Relaxed structures: P-3m1 SnSe2(0001) on R-3m Ba3V2O8(0001)

7 cells of SnSe2(0001) on 3 of Ba3V2O8(0001), with [5-4-10] along [10-10]; the film is strained by −1.8% and −1.8% in the plane and +2.4% along its normal. The learned potential PET-MAD placed the film on the substrate, for up to three pairs of terminations. DFT then relaxed up to 6 Å on each side of the interface, with the rest of the substrate held and the rest of the film rigid, and the same atoms of each slab alone.

The interface (27 Ba, 72 O, 56 Se, 28 Sn and 18 V atoms), relaxed in r2SCAN+rVV10:
201
Lattice="0 9.9606 0 -8.6261 -4.9803 0 0 0 60.48" pbc="T T F"
Ba -5.745 -0.002 7.926
Ba -8.62 4.979 7.926
Ba -2.87 4.979 7.926
O -7.123 -2.504 8.388
O -2.897 0.064 8.375
O -7.234 2.442 8.385
O -1.483 2.442 8.385
O -4.248 2.477 8.388
O -5.773 5.044 8.375
O -0.022 5.044 8.375
O -4.359 7.423 8.385
O -1.373 7.457 8.388
V -2.875 1.658 8.976
V -5.75 6.638 8.976
V 0.001 6.638 8.976
O -5.752 -0.006 10.392
O -2.876 4.974 10.392
O -0.001 9.954 10.392
Ba -8.625 -1.654 10.466
Ba -2.874 -1.654 10.466
Ba -5.75 3.327 10.466
O -8.625 1.642 10.688
O -2.874 1.642 10.688
O -5.749 6.622 10.688
V -5.751 0 12.103
V 0 0 12.103
V -2.876 4.98 12.103
O -7.15 -0.808 12.67
O -4.352 -0.808 12.67
O -1.399 -0.808 12.67
O -5.751 1.616 12.67
O 0 1.615 12.67
O -7.227 4.173 12.67
O -4.274 4.173 12.67
O -1.476 4.173 12.67
O -2.875 6.596 12.67
Ba -5.751 -3.32 13.244
Ba -2.875 1.66 13.244
Ba 0 6.64 13.244
Ba -2.875 -1.66 14.875
Ba -5.751 3.32 14.875
Ba 0 3.32 14.875
O -7.227 -4.173 15.45
O -5.751 -1.615 15.45
O -7.15 0.808 15.45
O -4.352 0.808 15.45
O -1.399 0.808 15.45
O -2.875 3.365 15.45
O -4.274 5.788 15.45
O -1.476 5.788 15.45
O 0 8.345 15.45
V -5.751 0 16.033
V 0 0 16.033
V -2.875 4.98 16.033
O -2.875 -1.66 17.478
O -5.751 3.32 17.478
O 0 3.32 17.478
Ba -5.751 -3.32 17.607
Ba -2.875 1.66 17.607
Ba 0 6.64 17.607
O -5.751 0 17.737
O 0 0 17.737
O -2.875 4.98 17.737
V -2.875 -1.66 19.182
V -5.751 3.32 19.182
V 0 3.32 19.182
O -7.227 -2.468 19.765
O -4.274 -2.468 19.765
O -2.875 -0.045 19.765
O -7.15 2.512 19.765
O -4.352 2.512 19.765
O -1.399 2.512 19.765
O -5.751 4.936 19.765
O 0 4.936 19.765
O -1.476 7.493 19.765
Ba -5.751 0 20.339
Ba 0 0 20.339
Ba -2.875 4.98 20.339
Ba -5.751 -3.32 21.971
Ba -2.875 1.66 21.971
Ba 0 6.64 21.971
O -7.227 -0.852 22.545
O -4.274 -0.852 22.545
O -1.476 -0.852 22.545
O -5.751 1.705 22.545
O 0 1.705 22.545
O -7.15 4.128 22.545
O -4.352 4.128 22.545
O -1.399 4.128 22.545
O -2.875 6.685 22.545
V -2.876 -1.661 23.113
V -5.75 3.32 23.114
V 0 3.321 23.113
O -2.92 1.703 24.557
O -5.705 6.617 24.558
O -0.007 6.582 24.559
Ba -8.618 -4.976 24.729
O -8.617 -1.674 24.821
O -2.873 -1.655 24.82
Ba -5.756 0.015 24.752
O -5.764 3.312 24.822
Ba -2.88 4.983 24.751
V -2.88 1.685 26.267
V -5.731 6.626 26.268
V -0.018 6.626 26.27
O -7.178 -4.042 26.841
O -1.538 0.784 26.824
O -8.536 3.258 26.827
O -5.637 -1.735 26.863
O -7.314 0.77 26.89
O -4.305 0.97 26.884
O -2.74 3.267 26.874
O -4.427 5.723 26.883
O -1.46 5.957 26.872
Ba -8.596 -1.71 27.298
Ba -2.853 -1.606 27.294
Ba -5.809 3.316 27.304
Se -6.914 -3.512 30.425
Se -5.701 0.042 30.417
Se -2.017 0.769 30.424
Se -8.177 2.869 30.427
Se -4.444 3.613 30.498
Se -0.795 4.33 30.502
Se -3.238 7.128 30.507
Sn -8.577 -4.938 31.989
Sn -7.332 -1.382 32.038
Sn -3.655 -0.659 32.04
Sn -6.118 2.167 32.036
Sn -2.402 2.871 32.096
Sn -4.902 5.728 32.099
Sn -1.176 6.463 32.105
Se -0.338 2.153 33.641
Se -6.555 4.299 33.641
Se -1.586 8.611 33.642
Se -5.293 -2.082 33.657
Se -7.741 0.746 33.657
Se -4.07 1.457 33.656
Se -2.828 5.018 33.674
Se -6.931 -3.524 36.769
Se -5.699 0.033 36.769
Se -2.002 0.745 36.769
Se -8.163 2.879 36.769
Se -4.466 3.59 36.769
Se -0.769 4.302 36.769
Se -3.234 7.148 36.769
Sn -8.573 -4.948 38.369
Sn -7.341 -1.39 38.369
Sn -3.644 -0.679 38.369
Sn -6.108 2.167 38.369
Sn -2.411 2.879 38.369
Sn -4.876 5.724 38.369
Sn -1.179 6.436 38.369
Se -5.286 -2.103 39.968
Se -7.751 0.743 39.968
Se -4.054 1.454 39.968
Se -0.357 2.166 39.968
Se -6.518 4.3 39.968
Se -2.821 5.011 39.968
Se -1.589 8.569 39.968
Se -6.931 -3.524 43.139
Se -5.699 0.033 43.139
Se -2.002 0.745 43.139
Se -8.163 2.879 43.139
Se -4.466 3.59 43.139
Se -0.769 4.302 43.139
Se -3.234 7.148 43.139
Sn -8.573 -4.948 44.739
Sn -7.341 -1.39 44.739
Sn -3.644 -0.679 44.739
Sn -6.108 2.167 44.739
Sn -2.411 2.879 44.739
Sn -4.876 5.724 44.739
Sn -1.179 6.436 44.739
Se -5.286 -2.103 46.339
Se -7.751 0.743 46.339
Se -4.054 1.454 46.339
Se -0.357 2.166 46.339
Se -6.518 4.3 46.339
Se -2.821 5.011 46.339
Se -1.589 8.569 46.339
Se -6.924 -3.533 49.408
Se -5.692 0.025 49.408
Se -1.995 0.736 49.408
Se -8.157 2.871 49.408
Se -4.46 3.582 49.408
Se -0.763 4.293 49.408
Se -3.227 7.139 49.408
Sn -7.338 -1.402 51.005
Sn -3.641 -0.69 51.005
Sn -6.106 2.156 51.005
Sn -2.409 2.867 51.005
Sn -8.57 5.002 51.005
Sn -4.874 5.713 51.005
Sn -1.177 6.425 51.005
Se -5.285 -2.113 52.597
Se -7.75 0.733 52.597
Se -4.053 1.444 52.597
Se -0.356 2.155 52.597
Se -6.518 4.29 52.597
Se -2.821 5.001 52.597
Se -1.588 8.559 52.597

The strained slab of P-3m1 SnSe2(0001) alone (56 Se and 28 Sn atoms), relaxed in r2SCAN+rVV10:
84
Lattice="0 9.9606 0 -8.6261 -4.9803 0 0 0 35.84" pbc="T T F"
Se -6.933 -3.512 6.881
Se -5.699 0.046 6.882
Se -2.003 0.756 6.88
Se -8.165 2.891 6.881
Se -4.468 3.603 6.882
Se -0.77 4.314 6.88
Se -3.236 7.16 6.882
Sn -8.574 -4.937 8.472
Sn -7.34 -1.379 8.472
Sn -3.644 -0.668 8.472
Sn -6.109 2.178 8.473
Sn -2.412 2.889 8.472
Sn -4.878 5.735 8.472
Sn -1.181 6.447 8.473
Se -5.29 -2.093 10.069
Se -7.755 0.752 10.068
Se -4.057 1.463 10.068
Se -0.36 2.175 10.068
Se -6.523 4.31 10.068
Se -2.827 5.02 10.07
Se -1.593 8.579 10.069
Se -6.941 -3.522 13.132
Se -5.709 0.035 13.132
Se -2.012 0.747 13.132
Se -8.173 2.881 13.132
Se -4.476 3.592 13.132
Se -0.779 4.304 13.132
Se -3.244 7.15 13.132
Sn -8.583 -4.946 14.732
Sn -7.351 -1.388 14.732
Sn -3.654 -0.677 14.732
Sn -6.118 2.169 14.732
Sn -2.421 2.881 14.732
Sn -4.886 5.727 14.732
Sn -1.189 6.438 14.732
Se -5.296 -2.101 16.331
Se -7.761 0.745 16.331
Se -4.064 1.456 16.331
Se -0.367 2.168 16.331
Se -6.528 4.302 16.331
Se -2.831 5.014 16.331
Se -1.599 8.571 16.331
Se -6.941 -3.522 19.502
Se -5.709 0.035 19.502
Se -2.012 0.747 19.502
Se -8.173 2.881 19.502
Se -4.476 3.592 19.502
Se -0.779 4.304 19.502
Se -3.244 7.15 19.502
Sn -8.583 -4.946 21.102
Sn -7.351 -1.388 21.102
Sn -3.654 -0.677 21.102
Sn -6.118 2.169 21.102
Sn -2.421 2.881 21.102
Sn -4.886 5.727 21.102
Sn -1.189 6.438 21.102
Se -5.296 -2.101 22.701
Se -7.761 0.745 22.701
Se -4.064 1.456 22.701
Se -0.367 2.168 22.701
Se -6.528 4.302 22.701
Se -2.831 5.014 22.701
Se -1.599 8.571 22.701
Se -6.934 -3.531 25.771
Se -5.702 0.027 25.771
Se -2.005 0.738 25.771
Se -8.166 2.873 25.771
Se -4.47 3.584 25.771
Se -0.773 4.296 25.771
Se -3.237 7.141 25.771
Sn -7.348 -1.399 27.368
Sn -3.651 -0.688 27.368
Sn -6.116 2.158 27.368
Sn -2.419 2.869 27.368
Sn -8.58 5.004 27.368
Sn -4.883 5.715 27.368
Sn -1.187 6.427 27.368
Se -5.295 -2.111 28.96
Se -7.76 0.735 28.96
Se -4.063 1.446 28.96
Se -0.366 2.158 28.96
Se -6.527 4.292 28.96
Se -2.83 5.004 28.96
Se -1.598 8.561 28.96
